Relaxed surfaces of GeGaNaO4 (R3)

Miller indices refer to the conventional cell with roughly a = 14.5 Å, c = 9.8 Å. A slab's termination, or an adsorbate's site, needn't be the most stable one. Unless it was free, the lattice is the bulk crystal's, which may come from another functional.

A (10-11) slab (12 Ga, 12 Ge, 12 Na and 48 O atoms), relaxed in r2SCAN with the first 36 atoms held:
84
Lattice="8.9802 0 0 -2.7091 8.5618 0 0 0 29.2961" pbc="T T F"
O 4.455 3.322 11.599
Ga 7.693 0.882 11.716
O 0.341 8.47 11.957
O 7.973 2.63 12.115
O -2.502 8.467 12.138
O 0.675 4.886 12.358
Ga 5.462 4.604 12.473
O 4.329 6.052 12.609
O 6.327 0.26 12.756
Na 4.408 1.447 12.921
Ge -1.026 8.438 13.046
Ge 3.709 7.317 13.639
Ga 0.594 5.917 13.892
O -0.912 6.96 13.97
O 1.823 1.284 14.096
Na 0.049 2.74 14.117
O 5.981 4.104 14.148
O 2.084 6.932 14.164
O 4.631 7.49 15.132
O 4.464 1.891 15.168
Na 6.408 6.072 15.207
O 0.456 4.685 15.257
O 7.319 1.956 15.373
Ge 5.857 2.91 15.423
Ga 2.741 1.49 15.689
Ga 7.5 0.374 16.267
Na 2.055 7.371 16.396
O 2.108 2.853 16.722
O 0.124 8.502 16.664
Ge 1.008 4.209 16.842
O 5.744 3.854 16.908
O 0.102 0.39 17.156
O -1.592 6.291 17.231
O 6.118 0.266 17.469
O 1.942 5.471 17.643
Ge -1.245 7.949 17.597
Na 3.967 0.193 7.407
O 1.136 4.964 7.499
O 3.407 8.38 7.68
O -1.706 5.452 7.936
O 0.772 1.79 8.015
Na 7.375 1.903 7.979
Ga 1.44 3.335 8.384
Ge -0.09 5.645 8.487
O 5.656 3.412 9.01
O -0.033 7.303 9.055
Ga 6.061 5.161 9.245
Ge 3.849 7.827 9.222
Na -2.128 8.464 9.202
O 2.874 3.79 9.415
O 5.143 6.653 9.432
O 3.985 1.196 9.521
O 0.074 4.305 9.776
Ge 4.255 2.857 9.895
O 7.37 0.688 9.954
O 2.574 7.207 10.288
Ga 1.032 8.135 10.332
O 6.818 5.027 11.203
Na 2.67 5.186 11.2
Ge -0.608 4.161 11.395
Ga 7.022 4.678 17.934
O -0.269 3.792 18.092
Na 3.766 3.459 18.178
Ge 5.558 0.493 19.097
O 4.205 1.553 19.182
O -0.937 8.165 19.28
Ga 2.261 5.846 19.422
O 1.888 2.693 19.526
O 6.53 4.466 19.674
O 3.83 5.023 19.822
Ge 0.5 3.581 19.907
O 2.395 7.569 19.895
Ga 2.68 1.079 20.15
O 6.688 1.12 20.311
O 0.787 5.241 20.337
Ga 6.667 2.874 20.831
Ge 5.241 5.195 20.826
Na 0.068 0.398 20.96
O -0.507 2.851 21.093
Na -0.654 6.878 21.213
O 5.563 6.759 21.406
O 2.311 0.494 21.752
Na 3.577 7.836 21.809
O 5.49 3.78 21.868

A (21-31) slab (18 Ga, 18 Ge, 18 Na and 72 O atoms), relaxed in r2SCAN with the first 45 atoms held:
126
Lattice="8.9802 0 0 0.853 15.4873 0 0 0 27.583" pbc="T T F"
O 1.702 3.857 11.487
O 8.637 15.037 11.635
O 7.34 9.574 11.679
Ga 7.5 11.393 11.942
Ga 1.422 2.143 12.013
Na 3.856 14.899 12.019
O 8.69 6.148 12.515
Na 9.117 8.381 12.451
O 2.833 11.215 12.502
O 5.76 1.419 12.707
O 9.082 11.85 12.704
Na 7.117 3.233 12.776
Na 4.764 10.101 12.834
O 2.916 1.506 12.865
O 6.118 11.899 13.037
O 9.036 2.122 13.224
Na 2.759 4.95 13.167
O 3.165 7.205 13.186
Ge 1.464 11.201 13.587
Na 8.869 13.925 13.592
Ge 4.392 1.934 13.667
O 4.532 3.678 13.875
O 4.202 13.806 13.959
O 1.117 9.581 14.097
Ge 8.566 5.749 14.215
Ge 5.645 12.909 14.364
O 7.173 4.738 14.501
O 1.62 15.135 14.478
O 1.048 4.897 14.647
Ge 0.147 1.257 14.74
Ge 3.717 7.582 14.797
O 6.946 13.999 14.842
O 4.651 9.076 14.862
O 8.453 7.308 15.031
O 1.745 12.265 14.964
Ga 2.753 13.812 15.082
O 4.507 1.114 15.205
Ga 5.45 4.651 15.153
O 7.502 1.186 15.387
O 4.817 6.347 15.37
Ga 0.803 8.484 15.533
Ga 6.012 0.17 15.657
O 5.264 11.922 15.756
O 1.069 2.152 15.948
O 2.366 7.616 15.904
O 3.202 1.511 7.648
Na 8.055 14.119 7.736
Ga 3.828 3.007 8.195
Na 4.741 10.808 8.17
O 6.004 13.314 8.191
Na 0.969 1.475 8.311
Na 8.583 7.165 8.278
O 3.181 9.337 8.342
O 8.276 2.917 8.417
O 5.447 3.767 8.422
Na 4.458 0.062 8.565
O 2.592 4.259 8.624
O 9.207 9.297 8.553
O 9.693 14.814 8.846
O 6.56 9.676 9.066
Ge 6.841 2.999 9.266
Ge 1.845 9.521 9.326
Ga 8.2 10.555 9.366
Na 5.199 5.574 9.692
O 6.07 1.465 9.778
O 0.513 5.787 9.75
O 1.293 11.17 9.883
Ge 5.788 13.023 9.861
Ge 1.974 4.892 10.099
O 7.007 7.053 10.137
O 4.376 12.025 10.188
O 7.394 12.064 10.215
Ge 6.357 8.644 10.482
Ge 1.038 14.995 10.502
O 1.188 0.966 10.656
O 6.958 4.174 10.696
O 3.267 5.95 10.694
O 1.779 8.582 10.831
O 5.801 14.497 10.823
Ga 8.064 5.622 10.872
Ga 2.609 12.1 10.891
O 4.781 8.567 11.166
O 2.111 13.786 11.231
Ga 6.207 0.384 11.251
Ga 3.218 7.624 11.397
Na 6.518 7.719 15.889
Ga 1.222 3.952 16.207
Ga 5.128 10.228 16.281
Na 2.673 0.877 16.745
O 5.641 3.72 16.745
O 2.92 4.342 16.689
O 3.255 14.12 16.792
O 6.801 9.76 16.861
O 0.599 9.376 17.144
Na 2.149 11.291 17.097
Na 7.589 2.573 17.282
O 8.971 4.375 17.525
O 3.84 9.635 17.46
O 8.614 11.998 17.46
Na 6.456 12.942 17.526
O 6.51 15.366 17.505
O 6.97 6.551 17.61
Ge 4.203 3.789 17.741
Na 2.651 6.281 17.746
Ge 8.154 10.358 17.76
O 9.327 15.198 18.091
O 3.69 2.257 18.377
Ge 8.313 5.727 18.419
Ge 3.603 13.484 18.438
O 4.658 12.151 18.477
Ga 9.384 13.33 18.608
O 0.706 6.799 18.715
O 4.348 5.15 18.855
O 2.049 12.771 18.948
Ge 7.772 15.281 18.879
Ga 4.46 0.736 18.967
Ga 0.738 8.57 19
Ge 3.917 8.938 19.007
Ga 5.835 6.18 19.065
O 4.046 14.996 19.25
O 8.358 9.71 19.376
O 5.11 7.875 19.527
O 7.799 13.657 19.53
O 2.386 8.901 19.738
O 6.088 1.025 19.784
O 7.322 5.368 19.835

A (11-20) slab (12 Ga, 12 Ge, 12 Na and 48 O atoms), relaxed in r2SCAN with the first 46 atoms held:
84
Lattice="8.9802 0 0 3.5621 9.1255 0 0 0 31.5315" pbc="T T F"
O 2.973 0.14 11.936
O 5.128 5.491 12.144
O 8.583 6.739 12.243
O 7.12 2.985 12.308
O 6.507 0.052 12.849
Na 8.177 4.738 13.281
Ge 9.135 7.827 13.491
Ga 6.84 1.716 13.574
Na 3.555 3.037 13.739
Ga 6.221 8.968 13.719
Ge 5.004 5.934 13.834
O 4.891 7.693 13.826
O 2.198 1.401 14.526
O 9.951 3.945 14.502
O 7.784 8.374 14.453
O 8.334 1.553 14.626
O 3.611 5.175 14.56
O 6.466 5.383 14.615
O 10.235 7.003 14.574
O 5.474 2.265 14.655
Na 11.983 8.431 14.857
Ge 9.811 2.305 15.134
Ga 10.869 5.402 15.177
Ge 5.565 2.209 16.398
Ga 6.647 5.297 16.429
Na 8.016 8.306 16.703
O 6.185 0.664 16.92
O 0.944 2.3 16.877
O 8.229 6.057 16.889
O 3.94 2.449 17.004
O 6.487 3.565 17.048
O 10.961 5.401 17.008
O 3.349 8.372 17.083
O 5.265 6.256 17.161
Ga 2.45 1.678 17.718
Na 3.911 4.572 17.822
O 6.093 8.956 17.773
Ge 4.792 7.77 17.861
Ge 9.592 5.896 17.973
Ga 10.881 8.903 18.073
Na 8.264 2.873 18.288
O 9.873 7.48 18.692
O 9.245 4.703 19.181
O 7.837 0.928 19.389
O 2.312 2.176 19.488
O 4.411 7.548 19.552
Na 2.24 3.763 9.354
O 2.431 1.52 9.778
O 4.126 4.995 9.789
O 10.834 6.629 9.753
O 6.802 3.781 9.86
O 8.431 9.091 9.928
Na 10.543 8.915 10.258
O 4.473 7.836 10.379
Ga 1.226 0.471 10.638
O 8.627 1.406 10.551
Ge 3.462 6.395 10.621
Ge 3.924 1.117 10.701
Na 6.866 7.237 10.691
Ge 8.062 3.054 10.825
Ga 5.298 4.072 10.919
O 9.431 4.159 10.941
Ga 9.933 5.93 11.231
O 4.391 2.584 11.524
O 2.56 6.101 12.122
O 4.206 4.431 20.116
Ga 4.758 6.095 20.519
Na 1.63 0.263 20.614
Ge 2.973 3.233 20.722
O 7.256 8.407 20.672
Ga 9.133 4.453 20.993
Ge 7.829 1.248 21.123
O 7.965 3.038 21.203
O 1.843 4.174 21.605
Ga 4.494 0.548 21.821
O 6.242 1.008 21.868
O 3.823 2.243 21.878
O 8.727 5.996 21.881
O 5.934 6.105 21.861
Ge 7.423 7.128 21.901
O 8.854 0.192 21.981
Na 5.891 3.444 22.063
Na 10.496 8.038 22.769
O 7.911 8.308 23.135

A (3-1-21) slab (18 Ga, 18 Ge, 18 Na and 72 O atoms), relaxed in r2SCAN with the first 46 atoms held:
126
Lattice="8.9802 0 0 -0.853 15.4873 0 0 0 27.4164" pbc="T T F"
O 0.236 13.831 11.319
O 6.058 4.497 11.469
Ga 0.569 12.021 11.457
O 3.679 9.617 11.679
Na 1.745 4.733 11.774
Ga 4.597 8.013 11.764
Na 6.264 10.777 11.929
Ga 8.721 2.051 12.045
Na 5.555 0.728 12.1
O 6.32 8.503 12.203
O 5.683 14.18 12.167
O 3.476 3.32 12.276
O 0.195 8.294 12.252
O 1.231 1.703 13.037
O 3.964 6.881 13.045
O 7.216 1.894 13.079
Na 1.906 9.487 13.129
Ge 7.713 8.172 13.2
O 0.849 11.492 13.169
Na 0.349 14.932 13.306
O 3.778 0.697 13.52
Ge 2.856 2.198 13.46
Na 5.712 5.486 13.464
O 1.513 5.725 13.794
Ge 6.03 13.691 13.793
O 6.311 11.954 13.898
O 7.6 6.621 14.03
Ge 2.864 6.659 14.389
O 7.399 14.58 14.414
O 7.837 9.353 14.486
Ge 7.102 2.705 14.623
O 5.625 3.608 14.719
O 8.469 3.789 14.736
Ga -0.05 5.543 14.721
O 1.703 13.753 14.679
Ge 1.23 12.087 14.768
O 4.667 14.055 14.826
Ga 3.085 14.943 14.876
O 2.765 2.965 15.027
O 2.312 8.204 14.983
Ga 7.319 10.986 15.111
O 2.531 11.08 15.401
O 3.798 5.766 15.587
Ga 4.131 3.956 15.725
O -0.213 11.919 15.738
O 7.241 1.552 15.948
Na 8.09 13.309 7.547
O 1.144 2.462 7.722
Na 2.309 4.318 7.743
Na 2.173 8.656 7.751
O 3.619 0.433 7.935
O 2.916 6.587 7.876
O 6.542 0.629 8.012
O 0.434 11.546 8.046
Ga 1.965 1.039 8.168
Na 7.913 2.351 8.222
O 7.037 9.989 8.27
Na 6.385 6.496 8.718
O 0.267 14.95 8.703
O 7.064 4.314 8.829
O 3.781 10.071 8.764
Ge 5.111 0.635 8.892
Ga 5.525 10.515 8.869
Na 2.139 13.624 8.961
Ge -0.321 10.409 9.057
O 0.457 8.842 9.233
Ge 3.289 6.348 9.53
O 7.023 13.607 9.551
O 3.532 4.609 9.745
O 4.044 14.55 9.823
O 4.688 7.323 10.07
O 4.866 1.838 10.174
Ge -0.73 14.735 10.151
O 5.034 11.691 10.266
Ge 7.509 4.626 10.45
O 7.967 6.359 10.43
Ge 3.424 10.74 10.394
Ga 5.447 13.648 10.432
O 2.164 11.857 10.516
Ga 0.356 7.528 10.585
O 2.016 6.785 10.668
O 8.243 10.988 10.686
O 8.505 0.736 10.754
Ga 4.61 3.549 10.812
O -0.168 3.678 11.186
Na 4.518 11.955 15.757
Ga 8.164 0.018 15.973
Na -0.061 8.376 16.263
Ga 2.616 9.393 16.367
O 0.913 0.182 16.482
O 3.845 0.247 16.543
O -0.173 6.023 16.576
O 6.467 10.855 16.736
O 4.284 9.046 16.924
O 6.9 8.068 17.26
O 4.419 3.352 17.421
O 6.498 14.632 17.379
Ge 2.348 0.299 17.453
Na -0.088 2.839 17.533
Na 4.185 6.805 17.545
Ge 5.844 9.414 17.527
Na -0.458 13.431 17.542
O 2.103 7.389 17.648
O 1.279 9.94 17.579
Na 5.744 1.137 17.695
O 4.338 12.591 17.814
Ge 1.082 6.076 17.979
Ga 7.398 6.442 17.958
O 1.655 4.432 18.099
O 5.864 5.593 18.309
O 1.487 14.236 18.344
O 2.156 1.666 18.511
Ge 5.571 13.674 18.476
O 6.938 2.899 18.711
Ga 2.956 3.289 18.669
Ge 5.601 3.909 18.782
Ga 3.011 13.42 18.862
Ge 1.213 10.805 19.024
O -0.21 6.386 19.133
O 5.834 9.823 19.243
O 6.901 12.842 19.314
Ga 7.031 11.094 19.451
O 4.391 14.549 19.452
O 2.321 11.87 19.703
O 4.229 3.794 19.894
O -0.261 10.616 19.851

A (10-10) slab (18 Ga, 18 Ge, 18 Na and 72 O atoms), relaxed in r2SCAN with the first 54 atoms held:
126
Lattice="9.7961 0 0 0 14.4895 0 0 0 27.56" pbc="T T F"
Na 2.415 2.698 11.44
Ga 8.985 3.017 11.504
Ge 5.715 2.974 11.644
O 9.017 4.848 11.59
O 4.1 9.7 11.593
O 7.366 9.539 11.732
O 5.751 4.717 11.752
O 2.486 4.924 11.785
O 0.835 9.74 11.802
Ga 4.086 11.515 11.793
Ge 0.816 11.484 11.907
Na 7.387 11.788 11.973
O 2.414 12.133 12.273
O 5.37 11.974 12.99
O 9.399 12.005 13.047
O 6.133 7.328 13.072
O 2.104 7.393 13.073
O 5.37 2.367 13.247
O 9.399 2.4 13.191
Ge 7.347 8.576 13.19
Ge 2.45 5.701 13.348
Ga 0.82 8.659 13.274
Ga 5.719 5.558 13.381
Na 4.121 8.366 13.42
O 2.414 1.666 13.468
O 8.945 7.935 13.569
Na 8.946 5.663 13.69
Na 7.387 1.579 13.916
O 7.293 13.777 14.003
O 4.028 5.614 14.128
Ga 4.086 1.56 14.243
Ge 0.816 1.674 14.213
Na 2.415 13.373 14.18
O 1.211 5.001 14.339
Ge 5.715 13.058 14.317
Ga 8.985 13.159 14.425
O 4.477 14.266 14.428
O 6.98 4.845 14.489
O 6.98 9.66 14.515
O 0.449 14.474 14.489
O 1.211 9.711 14.725
O 4.028 9.587 15.361
Na 8.946 9.943 15.623
Ga 5.719 10.262 15.686
O 0.835 2.455 15.775
Ge 2.45 10.219 15.827
O 5.751 12.093 15.773
O 4.1 2.294 15.915
O 2.486 11.962 15.935
O 7.366 2.495 15.985
Ga 0.82 4.27 15.976
O 9.017 12.168 15.967
Ge 7.347 4.239 16.09
Na 4.121 4.544 16.156
Na 9.064 0.687 6.674
O 8.274 2.523 7.322
O 1.385 1.208 7.68
O 4.018 2.323 7.739
Na 0.692 3.472 8.018
O 4.731 14.155 8.081
Ga 3.181 0.822 8.289
Ga 7.469 3.681 8.285
O 9.328 13.881 8.584
O 5.843 4.376 8.696
O 8.763 4.847 8.835
Ge 4.323 3.536 8.929
O 2.809 9.736 9.049
O 2.914 4.549 9.056
O 8.359 10.454 9.098
Na 2.335 11.948 9.148
Ge 0.677 0.6 9.237
O 5.677 8.906 9.291
Ga 8.713 12.236 9.326
Ge 5.437 13.224 9.311
Na 0.762 8.974 9.615
O 2.302 0.042 9.744
O 7.026 12.984 9.837
O 0.874 6.64 9.914
Na 5.876 6.394 10.013
Ge 4.032 8.971 9.964
Ga 7.352 9.126 9.952
O 7.995 7.315 10.087
O 4.319 12.273 10.125
Ge 9.084 5.948 10.157
Ga 2.533 5.951 10.246
O 0.282 2.018 10.259
O 3.804 7.221 10.273
O 4.479 2.552 10.449
O 0.412 12.167 10.361
O 7.28 2.396 11.124
O 8.957 4.639 16.784
O 6.108 4.974 17.076
O 2.839 0.076 17.223
O 2.04 4.804 17.299
Ge 4.067 1.271 17.356
O 2.24 9.494 17.429
O 6.228 9.754 17.386
Na 0.744 0.797 17.487
Ga 7.282 1.399 17.494
O 8.408 14.464 17.511
Ge 8.993 12.786 17.601
O 9.025 9.321 17.686
Ga 2.575 12.714 17.682
O 5.645 0.647 17.764
O 3.985 6.729 17.98
Na 5.736 12.795 18.021
Ga 0.81 8.732 18.107
O 0.788 12.933 18.252
Ga 5.528 5.923 18.537
Ge 7.557 9.972 18.527
O 7.867 11.768 18.532
Ge 2.475 6.092 18.591
O 3.729 2.457 18.651
O 0.578 2.735 18.705
Na 4.264 9.818 18.666
O 3.812 11.961 18.653
O 7.596 2.733 18.774
Ga 2.233 3.437 18.824
Ge 8.969 3.812 18.828
O 1.25 7.248 18.958
O 9.139 5.187 19.72
O 2.709 4.889 19.825
O 7.293 9.108 19.941
Na 5.651 3.313 19.984
O 6.09 5.539 20.093
Na 7.845 6.923 20.454
